Relaxed point defects in Y2HfO5 (Cmcm)

Each is one defect in a periodic cell, named by the atoms that it adds and removes. Nearby atoms may have rearranged, and its site needn't be the most stable one. Unless it was free, the lattice is the bulk crystal's, which may come from another functional.

Hf in place of one O atom (Hf11O49Y20, charge -2), loosely relaxed in r2SCAN:
80
Lattice="0 0 -10.8348 0 11.1871 0 10.2271 5.5936 0" pbc="T T T"
Y -0.001 1.649 -10.128
Y 2.004 7.121 -10.129
Y 6.115 7.081 -10.13
Y 4.113 12.676 -10.129
Y 8.222 12.714 -10.128
O 2.082 2.311 -9.872
O 4.063 7.856 -9.897
O 8.144 7.906 -9.876
O -0.001 7.952 -9.861
O 6.164 13.448 -9.895
O 2.153 5.026 -9.559
O 6.171 4.973 -9.553
O 4.058 10.567 -9.554
O 8.071 10.618 -9.561
O 10.224 16.314 -9.489
O -0.001 3.069 -8.166
O 4.134 2.928 -8.14
Hf 2.089 3.602 -8.131
Hf 6.161 3.555 -8.131
O 2.039 8.53 -8.138
O 6.093 8.522 -8.14
Hf 4.065 9.149 -8.132
Hf 8.136 9.197 -8.131
O 8.188 14.119 -8.138
Hf 10.226 14.783 -8.141
O 10.223 16.24 -6.784
O 2.096 5.011 -6.703
O 6.165 4.977 -6.724
O 4.064 10.572 -6.724
O 8.129 10.604 -6.701
O 2.067 2.284 -6.46
O 8.159 7.878 -6.459
O 0 7.909 -6.446
O 4.067 7.853 -6.376
O 6.161 13.446 -6.375
Y 0 1.594 -6.244
Y 1.999 7.096 -6.104
Y 6.135 7.095 -6.14
Y 4.093 12.69 -6.14
Y 8.229 12.689 -6.101
Y 0 9.803 -4.788
Y 6.133 3.933 -4.687
Y 1.987 3.964 -4.655
Y 4.096 9.53 -4.69
Y 8.242 9.555 -4.649
O 4.092 3.154 -4.485
O 6.134 8.748 -4.48
O 1.993 8.826 -4.535
O 8.235 14.415 -4.535
O 0.001 0.659 -4.19
O 6.041 6.041 -4.147
O 1.667 6.111 -4.075
O 4.189 11.636 -4.147
O 8.562 11.705 -4.071
Hf 0.001 2.186 -2.797
O 2.134 2.391 -2.712
Hf 6.084 7.476 -2.733
Hf 1.702 7.75 -2.732
O 8.094 7.981 -2.716
O 4.067 8.193 -2.729
Hf 4.144 13.071 -2.732
Hf 8.533 13.339 -2.73
O 6.149 13.796 -2.728
O 10.226 14.562 -2.723
Hf 0.005 5.501 -2.535
O 6.034 6.045 -1.293
O 1.726 6.101 -1.308
O 10.225 6.306 -1.256
O 4.192 11.64 -1.294
O 8.513 11.694 -1.309
O 4.143 3.15 -0.956
O 6.086 8.746 -0.964
O 0.002 3.466 -0.92
O 1.981 8.826 -0.905
O 8.245 14.414 -0.904
Y 6.166 3.94 -0.758
Y 2.125 3.968 -0.758
Y 4.062 9.535 -0.757
Y 8.106 9.56 -0.762
Y -0.001 9.821 -0.661

Hf in place of one O atom (Hf11O49Y20, charge -4), loosely relaxed in r2SCAN:
80
Lattice="0 0 -10.8348 0 11.1871 0 10.2271 5.5936 0" pbc="T T T"
Y 10.128 7.14 -10.113
O 3.998 8.045 -10.065
Y 8.232 12.639 -10.121
Y 4 12.733 -10.079
Y 2.03 7.059 -9.943
Y 6.033 7.186 -9.945
O 6.152 13.436 -9.923
O 10.226 13.557 -9.92
O 1.933 2.334 -9.792
O 8.127 7.942 -9.796
O 2.747 4.889 -9.601
O 3.965 10.643 -9.551
O 7.794 10.633 -9.577
O 5.883 4.935 -9.495
O 10.062 16.209 -9.55
O 4.214 2.813 -8.127
Hf 1.561 3.638 -8.128
Hf 4.093 5.229 -8.126
O 1.947 8.715 -8.126
O 6.015 8.686 -8.13
Hf 4.058 9.149 -8.127
Hf 8.467 9.358 -8.128
O 8.214 14.011 -8.127
Hf 6.194 14.525 -8.127
Hf 10.203 14.803 -8.126
O 5.884 4.936 -6.759
O 3.967 10.643 -6.703
O 7.798 10.634 -6.679
O 10.052 16.208 -6.703
O 2.75 4.892 -6.648
O 1.935 2.334 -6.464
O 8.128 7.943 -6.458
Y 2.031 7.062 -6.296
Y 6.036 7.186 -6.313
O 6.154 13.437 -6.33
O 10.225 13.557 -6.333
O 4.004 8.045 -6.191
Y 4.002 12.732 -6.174
Y 10.13 7.139 -6.144
Y 8.233 12.639 -6.133
Y 8.12 9.572 -4.758
Y 1.936 4.013 -4.742
Y 6.076 4.004 -4.709
Y 4.029 9.614 -4.663
Y 10.192 15.167 -4.701
O 4.027 3.24 -4.464
O 10.148 8.761 -4.381
O 1.988 8.873 -4.361
O 6.088 8.857 -4.397
O 8.123 14.407 -4.448
O 1.917 6.111 -4.165
O 6.108 6.11 -4.175
O 10.212 6.066 -4.119
O 8.192 11.681 -4.106
O 4.016 11.753 -4.124
O 1.996 2.59 -2.71
Hf 1.989 7.527 -2.708
Hf 6.096 7.512 -2.71
Hf 10.159 7.507 -2.711
O 4.04 8.094 -2.711
O 8.12 8.083 -2.712
Hf 8.14 13.128 -2.709
Hf 4.009 13.174 -2.709
O 10.144 13.735 -2.711
O 6.075 13.793 -2.71
O 10.191 6.064 -1.304
O 8.195 11.68 -1.313
O 4.023 11.755 -1.293
O 1.918 6.119 -1.246
O 6.105 6.107 -1.248
O 1.987 8.895 -1.081
O 4.024 3.243 -0.956
O 10.148 8.761 -1.043
O 6.089 8.853 -1.021
O 8.123 14.406 -0.97
Y 4.031 9.615 -0.757
Y 1.933 4.017 -0.677
Y 6.075 4.002 -0.71
Y 8.121 9.572 -0.663
Y 10.191 15.168 -0.715

Hf in place of one O atom (Hf11O49Y20, charge +3, atomic moments summing to 0.8 μB), loosely relaxed in r2SCAN:
80
Lattice="0 0 -10.8348 0 11.1871 0 10.2271 5.5936 0" pbc="T T T"
Y 2.031 7.139 -10.104
Y 6.137 7.111 -10.116
Y 4.089 12.707 -10.117
Y 8.197 12.731 -10.105
Y -0.001 1.489 -9.967
O 2.014 2.353 -9.913
O 4.081 7.899 -9.901
O 8.211 7.945 -9.91
O 0 7.957 -9.92
O 6.146 13.491 -9.903
O 2.097 5.044 -9.559
O 8.133 10.637 -9.557
O 6.168 5.004 -9.543
O 0.002 10.601 -9.52
O 4.063 10.601 -9.542
O 4.084 2.948 -8.138
O 0 2.988 -8.125
Hf 2.072 3.627 -8.126
Hf 6.134 3.571 -8.134
O 2.026 8.478 -8.13
O 6.141 8.542 -8.137
Hf -0.001 9.138 -8.124
Hf 4.091 9.168 -8.134
Hf 8.153 9.22 -8.125
O 8.2 14.069 -8.13
O 2.106 5.037 -6.691
O 6.165 5.004 -6.731
O -0.001 10.598 -6.728
O 4.062 10.601 -6.731
O 8.116 10.631 -6.692
O 2.02 2.349 -6.358
O 4.079 7.899 -6.369
O 8.205 7.94 -6.36
O 6.148 13.491 -6.368
O 0 7.946 -6.349
Y 0 1.499 -6.248
Y 2.03 7.131 -6.151
Y 6.137 7.112 -6.158
Y 4.089 12.709 -6.157
Y 8.198 12.724 -6.15
Y 2.088 3.981 -4.714
Y 6.109 4.011 -4.732
Y 4.12 9.607 -4.734
Y 8.138 9.57 -4.72
Y 10.226 15.242 -4.733
O 4.094 3.218 -4.453
O 6.133 8.808 -4.456
O 2.04 8.834 -4.43
O 8.189 14.42 -4.43
O 6.095 6.1 -4.152
O 10.222 6.227 -4.178
O 4.14 11.696 -4.152
O 1.649 6.102 -4.039
O 8.586 11.684 -4.038
Hf 0.001 1.963 -2.692
O 2.042 2.487 -2.745
Hf 0.006 5.582 -2.671
Hf 6.164 7.501 -2.725
Hf 2.12 7.691 -2.716
O 0.002 8.03 -2.704
O 4.104 8.144 -2.72
O 8.184 8.09 -2.746
Hf 4.065 13.095 -2.725
Hf 8.112 13.275 -2.715
O 6.128 13.733 -2.719
O -0.001 3.742 -1.374
O 1.689 6.11 -1.372
O 8.536 11.696 -1.373
O 6.098 6.101 -1.289
O 4.131 11.696 -1.289
O 10.22 6.259 -1.192
O 4.096 3.212 -0.988
O 2.04 8.844 -1.005
O 6.132 8.802 -0.984
O 8.189 14.432 -1.006
Y 2.102 3.988 -0.703
Y 6.11 4.012 -0.708
Y 0 9.649 -0.69
Y 4.12 9.608 -0.706
Y 8.125 9.579 -0.698

Hf in place of one O atom (Hf11O49Y20, charge +1, atomic moments summing to 0.8 μB), loosely relaxed in r2SCAN:
80
Lattice="0 0 -10.8348 0 11.1871 0 10.2271 5.5936 0" pbc="T T T"
Y 10.226 7.005 -10.132
Y 2.114 7.156 -10.13
Y 6.149 7.158 -10.115
Y 4.075 12.755 -10.111
Y 8.116 12.75 -10.126
O 1.991 2.336 -9.906
O 4.126 7.949 -9.882
O 8.23 7.931 -9.915
O 6.102 13.536 -9.882
O 0.004 7.581 -9.66
O 6.067 5.052 -9.554
O 0.001 10.439 -9.628
O 4.16 10.649 -9.551
O 1.658 5.06 -9.472
O 8.587 10.648 -9.472
O 4.06 2.943 -8.127
Hf 1.877 3.402 -8.128
Hf 6.093 3.633 -8.127
O 6.173 8.528 -8.127
O 2.096 8.637 -8.127
Hf 8.344 8.978 -8.128
Hf 0.002 9.131 -8.126
Hf 4.135 9.227 -8.127
Hf 10.214 11.198 -8.126
O 8.134 14.231 -8.127
O 1.66 5.061 -6.783
O 8.586 10.649 -6.783
O 6.068 5.052 -6.7
O 4.16 10.649 -6.703
O 0.004 7.573 -6.604
O 0 10.435 -6.621
O 4.126 7.949 -6.372
O 6.102 13.537 -6.372
O 1.991 2.336 -6.35
O 8.23 7.931 -6.341
Y 10.226 7.004 -6.126
Y 2.114 7.156 -6.123
Y 6.149 7.158 -6.14
Y 4.075 12.755 -6.144
Y 8.116 12.751 -6.127
Y 2.001 4.002 -4.704
Y 6.116 4.037 -4.694
Y 4.111 9.633 -4.694
Y 8.227 9.594 -4.7
Y 0.001 9.576 -4.602
O 4.064 3.26 -4.471
O 2.049 8.797 -4.464
O 6.163 8.853 -4.468
O 8.18 14.389 -4.466
O 0.002 3.165 -4.446
O 0 0.459 -4.088
O 2.122 6.101 -4.137
O 6.169 6.144 -4.122
O 4.053 11.739 -4.124
O 8.102 11.694 -4.139
Hf 0.002 1.938 -2.71
O 2.03 2.621 -2.71
Hf 2.093 7.516 -2.709
Hf 6.156 7.571 -2.71
O 0 8.101 -2.709
O 4.108 8.202 -2.71
O 8.198 8.217 -2.71
Hf 8.135 13.107 -2.709
Hf 4.07 13.165 -2.71
O 6.12 13.795 -2.71
O 10.226 6.046 -1.336
O 2.124 6.101 -1.282
O 6.17 6.143 -1.298
O 4.053 11.739 -1.296
O 8.101 11.694 -1.28
O 0.002 3.165 -0.974
O 2.05 8.797 -0.955
O 6.162 8.853 -0.952
O 8.179 14.388 -0.952
O 4.064 3.26 -0.95
Y 0.001 9.572 -0.807
Y 2.001 4.002 -0.716
Y 6.117 4.037 -0.726
Y 4.111 9.634 -0.725
Y 8.226 9.593 -0.721

Hf in place of one O atom (Hf11O49Y20, charge +5, atomic moments summing to 0.5 μB), relaxed in r2SCAN:
80
Lattice="0 0 -10.8348 0 11.1871 0 10.2271 5.5936 0" pbc="T T T"
Y 2.047 7.148 -10.08
Y 6.147 7.113 -10.112
Y 4.08 12.708 -10.112
Y 8.181 12.741 -10.08
Y -0.001 1.439 -9.903
O 1.985 2.362 -9.932
O 0 7.946 -9.931
O 4.095 7.911 -9.907
O 8.241 7.957 -9.931
O 6.132 13.504 -9.908
O 2.093 5.041 -9.563
O 8.138 10.636 -9.563
O 6.156 5.012 -9.539
O 0.001 10.562 -9.519
O 4.072 10.607 -9.539
O 4.065 2.945 -8.137
O 0 2.966 -8.116
Hf 2.068 3.629 -8.128
Hf 6.122 3.572 -8.136
O 2.028 8.455 -8.122
O 6.162 8.54 -8.137
Hf 0 9.107 -8.124
Hf 4.105 9.168 -8.136
Hf 8.159 9.224 -8.128
O 8.198 14.048 -8.122
O 2.11 5.034 -6.684
O 6.163 5.002 -6.732
O 0.001 10.568 -6.725
O 4.065 10.597 -6.731
O 8.119 10.629 -6.684
O 4.081 7.899 -6.368
O 6.146 13.492 -6.368
Y -0.001 1.45 -6.281
O 2.003 2.347 -6.34
O 0 7.934 -6.332
O 8.222 7.942 -6.342
Y 2.035 7.132 -6.163
Y 6.132 7.103 -6.174
Y 4.094 12.697 -6.173
Y 8.193 12.726 -6.163
Y 2.132 3.954 -4.76
Y 8.096 9.547 -4.761
Y 6.112 4.021 -4.745
Y 0 9.615 -4.732
Y 4.116 9.615 -4.745
O 4.093 3.235 -4.469
O 6.135 8.827 -4.47
O 2.04 8.788 -4.414
O 8.188 14.382 -4.413
O 6.124 6.112 -4.156
O 10.224 6.229 -4.189
O 4.103 11.707 -4.156
O 1.587 6.025 -3.955
O 8.643 11.619 -3.955
O 1.992 2.559 -2.781
O 8.235 8.153 -2.783
Hf 0 1.902 -2.685
Hf 6.185 7.503 -2.729
Hf 2.192 7.7 -2.699
O 0.001 7.968 -2.663
O 4.143 8.131 -2.721
Hf 4.043 13.097 -2.728
Hf 8.037 13.294 -2.699
O 6.085 13.722 -2.72
Hf 0.001 5.728 -2.578
O 0 3.902 -1.615
O 1.669 6.129 -1.364
O 8.558 11.722 -1.364
O 6.141 6.12 -1.293
O 4.086 11.715 -1.292
O 10.224 6.277 -1.174
O 4.068 3.235 -0.999
O 2.06 8.846 -1.024
O 6.161 8.826 -0.998
O 8.169 14.439 -1.025
Y 2.098 3.976 -0.672
Y 6.087 4.031 -0.696
Y 0.001 9.619 -0.688
Y 4.142 9.626 -0.696
Y 8.13 9.569 -0.672

Hf in place of one O atom (Hf11O49Y20, charge -1, atomic moments summing to 0.7 μB), loosely relaxed in r2SCAN:
80
Lattice="0 0 -10.8348 0 11.1871 0 10.2271 5.5936 0" pbc="T T T"
Y 0.001 1.642 -10.109
Y 2.005 7.123 -10.128
Y 6.117 7.081 -10.128
Y 4.112 12.674 -10.127
Y 8.223 12.714 -10.129
O 2.079 2.318 -9.871
O 4.065 7.859 -9.898
O 8.15 7.913 -9.876
O 0.001 7.963 -9.862
O 6.163 13.451 -9.896
O 2.143 5.028 -9.555
O 6.17 4.974 -9.553
O 4.059 10.567 -9.554
O 8.085 10.617 -9.563
O -0.001 10.722 -9.485
O 0.001 3.056 -8.158
O 4.129 2.927 -8.136
Hf 2.1 3.607 -8.129
Hf 6.162 3.555 -8.132
O 2.035 8.523 -8.136
O 6.099 8.52 -8.137
Hf 4.067 9.15 -8.133
Hf 8.128 9.202 -8.131
O 8.193 14.115 -8.137
Hf 10.226 14.789 -8.138
O 10.224 16.259 -6.777
O 2.128 5.017 -6.699
O 6.174 4.978 -6.722
O 4.057 10.572 -6.722
O 8.107 10.608 -6.7
O 2.065 2.304 -6.426
O 0 7.938 -6.427
O 4.065 7.858 -6.373
O 8.164 7.898 -6.426
O 6.162 13.451 -6.374
Y 0 1.595 -6.261
Y 2 7.107 -6.117
Y 6.129 7.092 -6.142
Y 4.101 12.684 -6.143
Y 8.228 12.697 -6.114
Y -0.001 9.792 -4.784
Y 6.143 3.94 -4.692
Y 2.037 3.967 -4.673
Y 4.087 9.535 -4.691
Y 8.197 9.561 -4.661
O 4.105 3.163 -4.475
O 1.99 8.822 -4.526
O 6.124 8.758 -4.469
O 8.237 14.417 -4.529
O 0.006 0.691 -4.206
O 6.04 6.046 -4.149
O 1.652 6.097 -4.082
O 4.173 11.643 -4.146
O 8.563 11.693 -4.081
Hf 10.217 7.701 -2.75
O 2.112 2.422 -2.729
Hf 6.076 7.472 -2.729
Hf 1.725 7.749 -2.725
O 8.108 7.977 -2.73
O 4.047 8.172 -2.726
Hf 4.142 13.073 -2.729
Hf 8.501 13.338 -2.726
O 6.175 13.764 -2.724
O 10.225 14.535 -2.717
Hf 0.007 5.506 -2.616
O 0.004 0.691 -1.253
O 6.042 6.049 -1.292
O 1.696 6.094 -1.319
O 4.172 11.646 -1.295
O 8.55 11.691 -1.32
O 4.134 3.159 -0.968
O 0.007 3.43 -0.959
O 6.095 8.754 -0.974
O 1.985 8.82 -0.91
O 8.24 14.412 -0.907
Y 6.161 3.943 -0.751
Y 4.068 9.538 -0.753
Y 8.113 9.566 -0.758
Y 2.121 3.975 -0.74
Y 10.225 15.385 -0.647

Hf in place of one O atom (Hf11O49Y20, charge -5, atomic moments summing to 0.6 μB), relaxed in r2SCAN:
80
Lattice="0 0 -10.8348 0 11.1871 0 10.2271 5.5936 0" pbc="T T T"
Y 10.139 7.158 -10.084
O 3.995 8.038 -10.066
Y 8.248 12.631 -10.108
Y 3.991 12.733 -10.078
Y 2.013 7.027 -9.897
Y 6.032 7.179 -9.945
O -0.001 7.99 -9.943
O 6.157 13.428 -9.93
O 1.943 2.35 -9.821
O 8.119 7.942 -9.802
O 2.773 4.883 -9.61
O 7.738 10.633 -9.583
O 5.909 4.934 -9.505
O 3.954 10.637 -9.55
O 10.058 16.214 -9.547
O 4.215 2.782 -8.126
Hf 1.499 3.706 -8.128
Hf 4.122 5.219 -8.127
O 1.945 8.71 -8.126
O 6.014 8.679 -8.129
Hf 4.049 9.126 -8.128
Hf 8.426 9.37 -8.128
O 8.222 14.012 -8.127
Hf 6.181 14.513 -8.127
Hf 10.199 14.803 -8.127
O 5.91 4.934 -6.749
O 3.956 10.637 -6.705
O 7.742 10.633 -6.672
O 10.052 16.213 -6.707
O 2.775 4.885 -6.642
O 8.119 7.942 -6.452
O 1.944 2.349 -6.434
Y 2.014 7.03 -6.348
Y 6.034 7.178 -6.311
O -0.001 7.99 -6.31
O 6.158 13.428 -6.323
Y 10.14 7.157 -6.172
O 3.998 8.038 -6.189
Y 3.992 12.732 -6.175
Y 8.249 12.632 -6.146
Y 1.936 4.014 -4.752
Y 8.127 9.569 -4.764
Y 6.083 3.996 -4.712
Y 4.028 9.609 -4.669
Y 10.195 15.176 -4.702
O 4.034 3.243 -4.452
O 10.148 8.769 -4.367
O 6.09 8.854 -4.396
O 8.126 14.408 -4.443
O 1.989 8.907 -4.33
O 1.917 6.122 -4.175
O 6.109 6.104 -4.169
O 10.203 6.075 -4.127
O 4.026 11.748 -4.124
O 8.204 11.679 -4.109
O 2 2.577 -2.709
Hf 1.99 7.528 -2.709
Hf 6.099 7.512 -2.71
Hf 10.163 7.508 -2.711
O 4.046 8.085 -2.71
O 8.119 8.081 -2.712
Hf 8.147 13.125 -2.71
Hf 4.011 13.172 -2.709
O 10.143 13.732 -2.71
O 6.083 13.78 -2.709
O 6.108 6.102 -1.252
O 10.19 6.074 -1.295
O 4.03 11.75 -1.293
O 8.206 11.679 -1.31
O 1.916 6.126 -1.241
O 10.149 8.767 -1.053
O 1.989 8.918 -1.102
O 4.033 3.244 -0.968
O 6.091 8.853 -1.023
O 8.126 14.408 -0.977
Y 4.028 9.61 -0.751
Y 1.935 4.016 -0.669
Y 6.083 3.996 -0.707
Y 8.128 9.569 -0.655
Y 10.195 15.177 -0.717

Hf in place of one Y atom (Hf11O50Y19, charge +1), loosely relaxed in r2SCAN:
80
Lattice="0 0 -10.8348 0 11.1871 0 10.2271 5.5936 0" pbc="T T T"
Hf -0.001 1.606 -10.151
Y 6.155 7.136 -10.126
Y 2.037 7.166 -10.115
Y 4.072 12.73 -10.127
Y 8.19 12.76 -10.116
O 1.931 2.241 -9.91
O 8.295 7.836 -9.909
O 4.095 7.912 -9.876
O 0 8.05 -9.885
O 6.132 13.505 -9.876
O 2.029 5.022 -9.554
O 6.121 5.035 -9.552
O 4.106 10.63 -9.552
O 8.198 10.616 -9.554
O 0 10.861 -9.5
O 0 2.867 -8.217
O 4.048 2.966 -8.165
O 6.178 8.562 -8.165
Hf 2.032 3.605 -8.128
Hf 6.123 3.612 -8.137
O 2.041 8.616 -8.138
Hf 4.101 9.206 -8.137
Hf 8.192 9.199 -8.127
Hf -0.001 9.269 -8.113
O 8.186 14.211 -8.138
O 1.994 5.037 -6.731
O 6.113 5.039 -6.72
O 4.111 10.634 -6.719
O 8.231 10.63 -6.731
O 0 10.657 -6.677
O 2.029 2.347 -6.378
O 4.1 7.927 -6.399
O 8.197 7.941 -6.377
O 0 7.968 -6.421
O 6.127 13.52 -6.399
Y 0 1.556 -6.112
Y 6.145 7.147 -6.14
Y 2.044 7.161 -6.149
Y 4.082 12.741 -6.139
Y 8.183 12.755 -6.148
Y 2.044 4.036 -4.702
Y 6.13 4.026 -4.708
Y 0.001 9.614 -4.688
Y 4.096 9.621 -4.708
Y 8.183 9.63 -4.701
O 4.083 3.246 -4.457
O 2.049 8.836 -4.47
O 6.144 8.839 -4.458
O 8.179 14.431 -4.469
O 0 3.239 -4.43
O 2.04 6.146 -4.134
O 6.156 6.137 -4.13
O 4.07 11.731 -4.13
O 8.192 11.74 -4.134
O 0.001 0.529 -4.043
Hf 0 1.994 -2.7
O 2.026 2.63 -2.693
Hf 2.046 7.576 -2.714
Hf 6.139 7.562 -2.711
O 0.001 8.24 -2.7
O 4.096 8.198 -2.706
O 8.2 8.224 -2.693
Hf 4.089 13.156 -2.711
Hf 8.184 13.17 -2.713
O 6.131 13.789 -2.705
O 2.019 6.147 -1.293
O 6.141 6.128 -1.301
O 4.084 11.722 -1.302
O 8.21 11.74 -1.293
O 10.225 6.231 -1.14
O 2.04 8.856 -0.956
O 8.189 14.45 -0.956
O 4.074 3.235 -0.944
O 6.153 8.828 -0.945
O 0 3.203 -0.845
Y 2.046 4.042 -0.729
Y 6.127 4.018 -0.723
Y 4.101 9.613 -0.723
Y 8.181 9.636 -0.729
Y 0.001 9.657 -0.709

Y in place of one Hf atom (Hf19O100Y41, charge -1), relaxed in r2SCAN:
160
Lattice="6.1363 -5.5936 10.8348 6.1363 -5.5936 -10.8348 14.3179 5.5936 0" pbc="T T T"
Y 10.231 -4.038 -10.112
O 12.278 -3.262 -9.874
O 20.46 -0.543 -9.538
O 10.234 -2.614 -8.126
O 14.323 -2.619 -8.126
O 18.411 -2.599 -8.126
Hf 12.283 -1.986 -8.126
Hf 16.373 -1.98 -8.126
Hf 20.447 -1.979 -8.126
O 10.232 -6.148 -6.715
O 12.284 -0.556 -6.713
O 16.37 -0.545 -6.712
O 20.461 -0.543 -6.714
O 4.097 -3.257 -6.38
O 8.186 -3.259 -6.381
O 12.278 -3.262 -6.378
O 16.362 -3.242 -6.371
O 20.458 -3.239 -6.369
Y 6.141 -4.032 -6.141
Y 10.231 -4.038 -6.14
Y 14.326 -4.047 -6.142
Y 18.41 -4.023 -6.104
Y 16.373 1.558 -6.138
Y 10.22 -7.155 -4.698
Y 8.187 -1.562 -4.698
Y 12.278 -1.565 -4.699
Y 16.363 -1.561 -4.696
Y 20.457 -1.555 -4.698
O 6.136 -2.34 -4.465
O 10.229 -2.345 -4.469
O 14.322 -2.343 -4.464
O 22.498 -2.343 -4.457
O 18.414 -2.317 -4.435
O 6.137 -5.042 -4.132
O 10.216 -5.049 -4.137
O 14.316 -5.046 -4.138
O 18.414 -5.03 -4.075
O 12.286 0.549 -4.141
O 16.357 0.548 -4.126
O 10.224 -8.577 -2.703
Hf 6.136 -3.614 -2.713
Hf 10.225 -3.618 -2.712
Hf 14.321 -3.619 -2.711
Hf 18.412 -3.605 -2.694
Hf 22.5 -3.618 -2.709
O 4.088 -2.984 -2.715
O 8.174 -2.986 -2.721
O 12.272 -3.003 -2.731
O 16.369 -2.98 -2.71
O 20.465 -2.972 -2.702
Hf 12.276 1.988 -2.723
Hf 16.363 1.976 -2.708
O 14.328 2.621 -2.715
O 10.196 -5.059 -1.313
O 14.346 -5.06 -1.312
O 6.126 -5.05 -1.302
O 18.422 -5.044 -1.276
O 22.494 -5.046 -1.291
O 4.08 0.545 -1.28
O 8.181 0.547 -1.28
O 16.363 0.547 -1.292
O 12.277 0.563 -1.342
O 12.272 -7.933 -0.953
O 6.125 -2.339 -0.972
O 10.214 -2.338 -0.988
O 14.329 -2.34 -0.984
O 22.506 -2.346 -0.953
O 12.277 3.277 -0.982
O 16.362 3.25 -0.96
O 16.366 -7.939 -0.949
O 18.421 -2.332 -0.946
Y 10.228 -7.152 -0.718
Y 14.323 -7.155 -0.719
Y 18.414 -7.159 -0.719
Y 4.084 -1.562 -0.719
Y 8.177 -1.565 -0.718
Y 12.273 -1.556 -0.738
Y 16.367 -1.568 -0.714
Y 20.462 -1.561 -0.717
Y 14.321 4.038 -0.719
Y 12.278 -9.625 0.724
Y 6.122 -4.038 0.709
Y 10.219 -4.033 0.712
Y 14.322 -4.034 0.713
Y 18.423 -4.038 0.721
Y 22.509 -4.036 0.72
Y 8.19 1.546 0.725
Y 16.352 1.546 0.721
Y 12.273 1.571 0.687
O 12.27 -3.309 0.816
O 8.145 -3.251 0.914
O 16.394 -3.252 0.921
O 10.233 -8.851 0.963
O 14.322 -8.853 0.963
O 4.076 -3.256 0.951
O 20.469 -3.251 0.959
O 10.225 2.352 0.954
O 14.321 2.355 0.952
O 12.274 -0.48 1.167
O 10.226 -6.146 1.289
O 14.329 -6.149 1.288
O 18.42 -6.15 1.295
O 22.506 -6.138 1.295
O 4.096 -0.555 1.297
O 8.189 -0.562 1.302
O 16.351 -0.558 1.301
O 20.457 -0.549 1.294
O 12.278 -8.198 2.709
Hf 10.232 -7.566 2.709
Hf 14.326 -7.568 2.709
O 10.103 -2.761 2.709
O 14.436 -2.758 2.709
O 6.116 -2.648 2.708
O 18.427 -2.634 2.709
O 22.506 -2.61 2.709
Hf 4.082 -1.991 2.708
Hf 8.168 -2.017 2.709
Y 12.271 -1.972 2.709
Hf 16.371 -2.014 2.709
Hf 20.461 -1.981 2.709
O 16.36 2.972 2.708
O 10.226 -6.147 4.129
O 14.33 -6.149 4.129
O 8.189 -0.563 4.115
O 16.351 -0.558 4.116
O 20.457 -0.549 4.124
O 12.271 -0.48 4.251
O 4.076 -3.256 4.466
O 8.145 -3.251 4.503
O 16.394 -3.252 4.497
O 20.469 -3.251 4.459
O 12.269 -3.309 4.601
Y 6.122 -4.038 4.708
Y 10.219 -4.033 4.705
Y 14.322 -4.035 4.705
Y 18.423 -4.038 4.696
Y 16.353 1.546 4.696
Y 10.228 -7.152 6.135
Y 8.176 -1.565 6.136
Y 16.367 -1.568 6.132
Y 20.462 -1.561 6.135
Y 12.273 -1.556 6.156
O 6.124 -2.339 6.389
O 10.214 -2.338 6.405
O 14.329 -2.34 6.401
O 18.421 -2.332 6.364
O 22.505 -2.345 6.371
O 6.126 -5.05 6.719
O 10.196 -5.059 6.73
O 14.346 -5.06 6.729
O 16.364 0.547 6.709
Hf 6.135 -3.614 8.131
Hf 10.225 -3.619 8.129
Hf 14.321 -3.619 8.129
O 8.173 -2.986 8.138
O 12.272 -3.003 8.149
O 16.369 -2.979 8.128
O 6.138 -5.042 9.549
O 14.322 -2.343 9.881
Y 16.363 -1.561 10.113
